Relaxed crystal structures

KHF2 (C2), relaxed in r2SCAN:
{"group": "C2", "cell": {"a": 9.075, "b": 5.498, "c": 11.326, "beta": 108.83}, "sites": [["K", "4c", 0.7249, 0, 0.1015], ["K", "4c", 0.1263, 0.0331, 0.3002], ["K", "2b", 0, 0.5346, 0.5], ["H", "2a", 0, -0.0339, 0], ["H", "4c", 0.9336, 0.5231, 0.1982], ["H", "4c", 0.8123, 0.0336, 0.3997], ["F", "4c", 0.1252, -0.041, 0.0641], ["F", "4c", 0.9113, 0.6794, 0.2583], ["F", "4c", 0.9618, 0.3788, 0.1387], ["F", "4c", 0.7744, 0.8881, 0.4567], ["F", "4c", 0.8488, 0.1749, 0.3425]]}
